Relaxed structures: amorphous Y50Hf32Al18 oxide

A learned potential made each cell by melting and quenching, and DFT then relaxed it at 0 K.

A cell of the glass, with its volume free (Al7Hf12O63Y19), relaxed in r2SCAN+rVV10:
101
Lattice="11.1232 0 0 0 11.1232 0 0 0 11.1232" pbc="T T T"
Al 7.057 1.195 0.093
Y 9.243 7.409 0.095
O 8.367 9.467 0.341
O 10.946 5.929 0.45
O 8.819 1.287 0.596
O 7.144 7.195 0.643
Hf 9.784 4.306 0.795
O 4.71 5.604 0.813
Hf 10.058 10.573 0.845
O 0.7 0.338 0.917
O 4.439 8.45 0.926
Y 2.058 9.557 0.978
O 2.106 7.154 1.058
O 10.906 8.745 1.139
Hf 6.41 9.026 1.054
Y 1.383 2.379 1.176
O 6.384 0.091 1.324
Y 4.819 3.497 1.372
Al 3.775 6.897 1.538
O 8.006 3.815 1.725
O 3.451 1.986 2.115
O 10.532 3.052 2.264
O 9.446 5.914 2.46
Y 0.425 6.768 2.506
Y 8.445 1.791 2.783
O 1.581 4.54 2.77
O 2.998 10.404 2.835
O 9.487 10.791 2.759
Y 4.984 0.499 3.036
O 6.187 2.367 3.103
O 6.414 8.656 3.064
Al 8.342 4.754 3.155
O 3.581 6.921 3.337
O 4.05 4.097 3.495
O 1.304 1.896 3.572
Al 2.976 2.68 3.769
O 7.049 5.516 3.959
Hf 0.23 3.668 4.103
O 10.363 8.065 4.05
Al 9.929 9.795 4.152
O 9.15 3.648 4.322
Y 7.966 7.519 4.267
Hf 1.907 0.05 4.384
Y 4.725 8.503 4.519
Hf 2.828 5.463 4.58
O 3.691 1.326 4.703
O 0.614 5.676 4.71
Y 5.867 3.92 4.79
O 8.17 1.18 4.856
O 5.605 10.538 5.01
O 0.058 10.656 4.98
O 8.501 9.504 5.128
O 2.171 3.55 5.246
O 2.854 9.594 5.275
O 4.381 5.1 5.833
O 6.267 7.587 5.759
Hf 7.327 10.895 6.048
O 10.95 3.001 6.077
O 2.561 6.971 6.147
Hf 8.943 2.523 6.178
O 1.851 0.724 6.399
O 7.12 3.286 6.421
Y 11.088 6.987 6.361
O 8.91 6.583 6.635
Y 4.099 0.252 6.737
Al 2.466 8.654 6.718
Hf 1.638 2.636 7.139
O 9.101 0.713 7.19
O 6.08 0.914 7.221
O 0.793 8.834 7.184
Y 0.013 10.866 7.325
Hf 7.147 7.416 7.546
O 3.845 9.313 7.557
O 7.337 9.487 7.563
Y 3.964 5.898 7.784
O 3.526 2.018 8.097
O 8.977 3.292 8.212
O 7.157 5.42 8.218
O 2.254 4.263 8.324
O 0.485 1.639 8.396
Y 6.444 2.665 8.441
Hf 9.127 5.276 8.438
O 11.022 5.932 8.392
O 5.538 7.175 8.785
O 4.898 4.257 9.069
O 8.513 7.8 9.174
Al 3.438 3.301 9.305
O 2.799 6.982 9.258
Hf 7.97 9.933 9.407
O 7.535 0.851 9.54
Y 9.8 1.716 9.555
Y 4.119 8.793 9.655
O 9.961 10.596 9.703
Y 1.453 5.596 10.101
O 6.143 9.607 10.184
O 2.694 10.165 10.297
O 8.636 5.215 10.419
Y 6.317 5.71 10.352
O 10.958 3.265 10.711
O 6.159 2.671 10.884
O 2.84 3.488 10.93

A cell of the glass, with its volume free (Al7Hf12O63Y19), relaxed in r2SCAN+rVV10:
101
Lattice="11.0575 0 0 0 11.0575 0 0 0 11.0575" pbc="T T T"
O 7.269 1.33 0.167
O 0.478 4.97 0.201
Y 6.013 8.726 0.212
O 8.373 9.058 0.163
Y 2.47 6.678 0.318
Hf 5.175 4.468 0.45
O 7.737 4.273 0.474
O 9.8 2.153 0.79
Al 8.02 5.99 0.782
O 6.285 6.466 1.076
O 3.038 10.673 1.183
Y 5.198 0.9 1.329
O 3.495 4.861 1.574
O 10.244 10.648 1.592
Y 10.217 8.444 1.698
O 5.787 3.11 1.821
Y 1.53 3.772 1.834
Hf 7.93 2.615 1.896
O 9.073 6.531 2.02
Al 10.602 1.199 2.113
O 5.52 9.631 2.224
O 3.471 7.448 2.264
O 1.165 1.688 2.5
O 7.109 0.913 2.66
Y 5.76 7.26 3.066
Y 3.274 9.472 3.063
O 0.581 5.119 3.214
O 0.744 8.251 3.212
O 9.716 2.097 3.347
O 4.152 1.088 3.389
O 7.641 8.724 3.418
O 7.629 3.699 3.594
Y 9.403 5.245 3.803
Y 5.144 3.211 3.915
Y 2.502 6.052 3.864
Hf 6.711 10.47 3.883
Hf 2.257 1.401 4.13
O 2.899 3.456 4.11
O 4.725 5.76 4.263
O 7.272 6.355 4.406
O 1.824 10.526 4.374
O 4.901 9.777 4.723
Al 10.26 2.336 5.045
O 2.731 7.907 5.086
Hf 0.704 8.981 5.074
O 6.205 1.35 5.198
O 9.841 9.365 5.247
Hf 8.191 8.095 5.252
O 0.864 2.111 5.447
O 9.704 6.732 5.351
O 9.854 3.964 5.607
O 7.481 10.058 5.711
O 5.555 3.841 5.914
Hf 5.999 5.806 5.928
Hf 4.787 0.264 5.966
O 3.144 1.297 6.146
O 9.206 1.415 6.062
Y 7.642 2.985 6.131
O 1.918 5.514 6.18
Y 2.528 3.448 6.391
O 6.533 7.734 6.455
Al 2.555 7.153 6.703
O 0.733 7.682 6.663
Y 10.739 5.642 6.911
O 7.615 5.152 6.986
O 0.539 10.255 7.053
Y 9.184 10.637 7.096
O 4.32 6.355 7.323
O 5.212 10.68 7.739
Y 5.164 8.496 7.935
O 3.954 3.625 8.022
O 2.813 8.437 7.962
Hf 1.184 0.644 8.229
O 7.426 2.647 8.285
O 1.38 2.753 8.287
Hf 0.721 8.501 8.547
O 9.71 8.575 8.487
Al 4.375 5.187 8.659
O 0.812 6.492 8.843
O 10.031 4.744 8.942
O 7.936 10.726 8.929
Y 7.81 4.606 9.043
O 10.497 0.999 9.104
O 3.068 0.824 9.154
Y 6.29 1.046 9.199
O 6.723 8.031 9.328
Hf 3.043 2.798 9.65
O 5.812 5.18 9.648
Al 8.433 8.231 9.64
O 1.265 10.145 9.64
Y 10.866 3.051 10.026
O 3.362 5.018 10.112
Al 10.723 6.109 10.175
O 8.865 6.556 10.324
Hf 3.172 10.177 10.403
O 3.856 8.257 10.516
O 4.781 2.58 10.645
O 5.175 10.628 10.551
Y 9.066 0.14 10.743
O 1.666 2.578 11.024
O 0.373 7.696 10.995

A cell of the glass, with its volume free (Al7Hf12O63Y19), relaxed in r2SCAN+rVV10:
101
Lattice="10.8742 0 0 0 10.8742 0 0 0 10.8742" pbc="T T T"
O 3.816 10.254 0.018
Y 2.19 3.346 0.29
O 4.04 7.056 0.275
O 6.727 9.546 0.537
Y 6.21 3.253 0.626
O 7.94 1.674 0.739
O 10.534 6.817 0.799
Y 9.848 9.096 0.814
Hf 1.983 10.236 0.921
Al 9.492 2.893 0.981
O 0.24 3.63 1.127
O 8.424 4.417 1.059
O 0.099 0.156 1.261
O 4.05 2.922 1.271
O 2.36 5.391 1.394
O 6.019 5.169 1.65
O 7.938 7.058 1.738
O 1.856 8.447 1.797
Hf 4.276 5.959 2.037
Y 4.461 1.083 2.363
Y 0.332 5.408 2.385
Hf 6.745 8.717 2.427
Al 7.73 5.393 2.525
O 9.642 2.15 2.663
O 8.585 9.679 2.676
O 2.513 0.06 2.759
O 6.225 2.432 2.783
O 5.063 7.62 2.9
Y 7.817 1.012 2.974
O 5.947 10.512 3.087
Y 0.566 0.948 3.437
O 9.325 4.862 3.459
O 0.806 3.496 3.832
O 4.155 5.21 3.998
O 1.435 6.602 4.038
Al 9.866 3.233 4.074
O 6.914 5.468 4.129
Y 2.142 8.844 4.053
O 0.061 9.724 4.057
O 4.36 1.299 4.554
O 6.972 8.603 4.621
O 8.18 3.044 4.846
Y 5.786 3.454 4.756
O 9.518 7.267 4.754
Hf 9.103 9.211 4.763
Y 2.256 4.588 5.038
O 8.084 0.134 5.136
Y 5.58 6.925 5.102
O 10.27 1.822 5.265
Al 0.255 6.937 5.307
O 1.673 0.612 5.431
Y 5.795 10.551 5.427
O 3.831 8.29 5.528
Y 8.506 5.262 5.711
O 10.84 5.387 6.009
Hf 3.264 1.513 6.211
O 6.395 1.664 6.244
O 3.963 3.425 6.176
O 1.224 8.138 6.198
Hf 8.478 1.756 6.471
Al 0.548 1.419 6.601
O 6.471 4.388 6.699
O 1.533 2.926 6.839
O 9.434 9.143 6.801
O 7.33 6.76 6.877
O 2.655 5.51 6.997
O 4.256 0.033 7.116
O 9.186 3.595 7.3
Hf 2.991 7.505 7.282
O 10.105 1.043 7.711
Al 3.12 3.924 7.912
O 4.885 7.114 7.892
O 1.413 0.168 8.115
Y 0.351 4.872 8.052
Y 7.922 8.404 8.149
Y 5.722 2.537 8.163
Y 0.291 8.9 8.165
O 3.493 2.101 8.313
Hf 6.179 5.588 8.298
O 7.789 1.709 8.544
O 1.253 6.992 8.625
O 3.153 8.949 8.718
O 6.471 9.891 8.709
O 4.616 4.424 8.755
Hf 3.264 0.179 9.018
Al 8.684 3.364 8.998
O 1.975 4.25 9.277
O 9.501 5.005 9.396
O 7.071 4.016 9.464
O 9.438 7.88 9.598
Hf 10.832 0.78 9.658
O 6.973 6.9 9.726
Y 5.112 8.461 9.954
O 9.228 10.478 9.974
Hf 7.249 0.315 10.11
O 5.578 1.443 10.149
O 9.887 2.489 10.074
O 0.842 9.351 10.299
O 1.894 1.135 10.454
Hf 8.739 6.269 10.69
Y 1.848 7.097 10.783

A cell of the glass, with its volume free (Al7Hf12O63Y19), relaxed in r2SCAN+rVV10:
101
Lattice="11.0121 0 0 0 11.0121 0 0 0 11.0121" pbc="T T T"
O 10.942 0.331 0.013
O 8.349 0.162 0.078
O 7.979 2.614 0.108
O 6.122 4.752 0.113
O 2.508 9.897 0.117
O 3.947 6.763 0.449
Y 4.491 10.648 0.388
Y 6.149 7.177 0.588
O 3.112 1.498 0.689
Hf 9.847 1.954 0.85
Hf 8.022 4.584 0.798
O 3.524 4.076 0.916
O 5.988 9.189 1.069
Y 5.476 2.789 1.265
O 1.123 5.598 1.41
O 9.431 9.154 1.436
Y 1.462 0.006 1.633
O 0.907 2.441 1.696
Al 2.683 2.807 1.865
O 9.633 3.765 1.856
Y 10.674 7.397 1.932
O 5.747 0.725 2.045
O 7.499 6.178 2.039
Hf 3.103 5.927 2.085
Y 7.521 10.388 2.084
O 7.08 3.529 2.546
O 9.267 0.996 2.568
O 3.391 10.511 2.649
O 0.825 8.975 2.939
Hf 0.277 4.169 2.953
O 4.715 5.242 3.078
O 3.964 2.359 3.196
O 2.307 4.23 3.207
O 3.154 7.542 3.407
Hf 6.749 5.211 3.709
O 10.715 5.914 3.683
O 1.041 0.287 3.805
Hf 4.795 0.491 3.901
O 7.926 9.721 4.011
Y 8.629 2.537 4.22
Hf 2.379 9.664 4.175
Y 10.079 10.069 4.154
O 10.818 2.984 4.424
O 6.219 6.946 4.571
O 4.75 9.558 4.622
O 6.569 1.088 4.713
Hf 3.824 3.979 4.665
O 8.452 4.822 4.679
Hf 4.367 7.468 5.067
O 9.604 7.94 5.086
O 5.754 4.017 5.172
O 3.158 0.362 5.355
Y 1.094 1.544 5.607
Hf 9.934 6.027 5.611
Y 7.533 8.37 5.633
O 9.509 0.786 5.659
O 3.538 5.724 5.721
O 2.515 3.215 5.944
O 0.506 9.81 5.931
O 2.821 8.595 6.019
O 0.776 6.745 6.253
Hf 7.47 0.8 6.519
O 7.933 2.791 6.523
Al 1.201 8.352 6.644
O 5.488 8.289 6.798
O 10.701 4.457 6.862
O 8.2 6.445 6.949
O 8.101 9.951 6.992
Y 4.1 10.156 7.134
Y 6.5 4.445 7.208
Y 1.83 5.002 7.16
O 5.678 0.65 7.418
Y 10.113 10.546 7.605
O 0.337 1.36 7.807
Y 9.646 2.984 8.04
O 1.161 8.822 8.347
O 5.027 3.307 8.413
O 5.269 6.006 8.379
O 8.393 1.13 8.531
Al 5.622 7.714 8.452
O 3.365 0.723 8.695
Al 4.87 1.61 8.652
O 10.481 6.531 8.725
O 8.092 4.439 8.863
Hf 8.514 6.334 8.961
O 2.298 6.145 9.108
O 2.082 3.685 9.204
O 4.535 8.923 9.175
Al 10.981 8.049 9.375
O 9.719 9.232 9.445
Y 1.601 1.661 9.645
O 7.029 7.58 9.568
Y 4.06 4.8 9.785
Al 7.523 1.271 10.039
Y 2.728 8.084 10.074
O 5.762 1.271 10.193
O 10.594 3.043 10.179
Y 0.561 5.154 10.3
O 0.622 7.677 10.925
O 9.253 5.923 10.953
Al 9.675 10.052 10.974

A cell of the glass, with its volume free (Al6Hf12O60Y18), relaxed in r2SCAN+rVV10:
96
Lattice="10.6301 0 0 0 10.6301 0 0 0 10.6301" pbc="T T T"
Y 4.942 0.762 0.38
O 3.89 2.73 0.359
Hf 1.5 5.84 0.377
Y 8.2 6.009 0.387
O 3.523 9.82 0.37
Hf 10.44 1.192 0.535
O 10.124 4.748 0.548
O 6.379 8.903 0.533
Al 7.649 2.302 0.614
O 0.28 7.423 0.563
O 6.937 3.914 0.797
O 3.458 5.849 0.838
O 0.949 10.083 0.783
O 8.881 10.398 1.06
O 6.045 6.301 1.526
Al 2.465 9.956 1.726
O 6.615 1.254 1.94
O 0.859 2.329 1.91
O 8.987 2.261 1.903
Y 10.187 8.744 2.137
Y 2.873 3.218 2.282
O 1.438 5.03 2.273
O 8.483 7.271 2.251
Hf 6.51 8.111 2.445
Hf 10.218 3.813 2.709
O 2.22 8.495 2.714
O 2.971 0.695 2.773
O 4.898 9.375 2.821
Hf 8.379 0.593 2.979
Y 6.263 4.63 3.073
O 8.402 4.745 3.074
O 4.796 2.945 3.35
O 10.276 10.587 3.372
O 7.701 9.357 3.529
Hf 1.996 6.549 3.746
Y 5.279 0.857 3.855
O 0.046 7.585 3.866
O 3.599 5.136 4.033
O 0.001 5.197 4.205
O 6.446 6.807 4.21
Al 3.693 9.097 4.157
Hf 8.949 6.397 4.297
Y 1.222 1.028 4.404
O 2.081 3.023 4.431
O 3.759 7.423 4.367
O 9.999 2.596 4.497
O 7.355 0.954 4.694
Al 4.846 6.25 5.058
O 2.37 9.83 5.171
Hf 3.873 3.442 5.351
O 5.636 4.581 5.392
O 5.035 9.622 5.39
O 1.635 6.69 5.708
O 4.522 1.636 5.769
O 9.041 7.907 5.804
Y 0.487 8.706 5.784
Y 7.18 9.238 5.8
Y 0.552 4.049 5.935
O 8.52 5.372 6.056
O 10.276 0.191 6.235
Y 8.624 1.816 6.191
O 2.662 4.177 6.84
O 4.547 6.514 6.815
O 2.161 1.536 7.036
Y 3.709 10.416 7.095
O 7.09 2.709 7.409
Y 6.569 4.775 7.425
O 7.105 7.538 7.358
O 10.203 2.692 7.483
O 7.302 0.028 7.566
Hf 9.112 6.72 7.631
O 0.08 5.31 7.721
Y 2.295 6.191 7.689
O 0.242 7.798 7.765
Hf 0.561 0.817 7.953
Al 5.486 7.455 7.956
O 1.761 9.816 8.225
Al 6.351 1.401 8.275
O 4.867 3.969 8.55
O 4.678 8.854 8.511
O 4.637 1.111 8.663
Y 3.055 2.802 8.732
O 8.44 5.099 8.906
Hf 10.209 3.884 9.21
O 10.019 10.387 9.324
O 5.694 6.428 9.375
O 1.668 4.543 9.502
O 8.962 7.766 9.508
Hf 0.594 8.673 9.545
O 0.976 2.001 9.643
O 2.265 7.333 9.622
Y 7.876 9.705 9.709
O 6.853 1.222 9.985
O 9.092 2.397 10.097
Y 5.071 4.664 10.564
Y 4.355 7.881 10.589

A cell of the glass, with its volume free (Al7Hf12O63Y19), relaxed in r2SCAN+rVV10:
101
Lattice="11.0413 0 0 0 11.0413 0 0 0 11.0413" pbc="T T T"
O 2.28 0.39 0.273
Y 5.227 3.426 0.427
O 5.998 10.114 0.378
Y 0.883 4.534 0.735
O 7.358 4.194 0.843
O 0.553 2.241 1.018
O 3.148 3.951 1.064
O 2.922 8.532 1.198
O 4.707 1.428 1.315
Hf 1.365 9.955 1.31
Al 10.127 1.261 1.362
O 10.059 7.341 1.409
Hf 5.284 8.143 1.429
O 10.53 10.616 1.493
O 7.076 7.516 1.84
Y 8.787 9.054 1.877
Y 2.582 1.891 2.109
Hf 5.948 0.179 2.167
O 8.002 0.265 2.249
O 1.679 6.194 2.424
Y 7.61 5.343 2.733
O 4.266 6.996 2.745
O 9.683 2.156 2.786
O 10.03 4.982 2.793
Al 2.568 7.725 2.801
O 4.981 9.656 2.802
O 0.877 8.636 2.899
O 2.016 11.034 2.928
O 5.643 4.243 2.993
Y 3.476 4.921 3.028
O 1.37 3.567 3.25
Hf 10.875 6.821 3.238
Al 10.649 3.484 3.48
Al 8.228 1.596 3.653
O 6.409 1.413 3.797
O 3.739 2.685 4.005
O 9.168 7.748 3.99
O 7.911 3.444 4.211
O 6.612 6.531 4.442
O 2.751 8.254 4.49
Hf 5.593 3.061 4.652
Y 1.417 10.076 4.781
Al 7.655 7.874 4.905
O 6.918 9.44 4.851
Y 4.684 9.078 4.963
O 0.595 6.725 5.129
O 10.634 3.219 5.182
O 3.886 5.158 5.217
O 8.827 1.041 5.294
O 4.731 0.15 5.437
Y 1.931 3.256 5.489
Al 5.396 6.026 5.637
O 1.706 1.116 5.873
Hf 8.803 3.288 6.102
O 10.697 9.793 6.068
Y 6.815 0.158 6.208
O 6.788 2.383 6.322
O 4.732 7.445 6.365
O 9.32 5.125 6.519
Y 2.553 6.818 6.468
Y 10.269 7.589 6.536
O 8.074 7.586 6.567
O 2.727 9.789 6.641
O 6.318 4.942 6.665
Hf 3.514 0.76 6.89
O 3.863 2.8 6.938
Hf 10.017 0.437 6.99
O 1.619 4.766 7.145
O 10.05 2.411 7.623
Hf 7.753 6.001 7.791
O 8.315 10.958 7.846
O 1.05 7.842 7.861
O 5.327 0.509 8.069
Y 5.909 2.817 8.291
Y 10.766 4.587 8.377
Hf 1.649 9.703 8.386
O 9.63 6.563 8.55
O 2.477 0.595 8.648
O 8.003 4.003 8.616
O 11.013 10.874 8.635
Y 3.094 4.118 8.74
O 3.485 6.416 8.706
O 6.659 7.025 9.028
Al 5.143 6.359 9.405
O 3.352 9.233 9.394
O 5.256 4.622 9.53
O 1.262 3.505 9.632
O 4.129 2.416 9.782
Y 0.809 1.461 9.937
Y 7.856 10.923 10.004
Y 4.231 0.278 10.135
O 6.811 1.963 10.206
Hf 2.67 7.576 10.325
Y 10.297 7.596 10.338
O 1.183 6.244 10.425
O 1.007 8.984 10.443
Hf 8.41 3.33 10.473
O 10.029 4.461 10.564
O 9.393 1.492 10.788
O 8.831 9.211 10.761
O 4.585 6.998 10.954
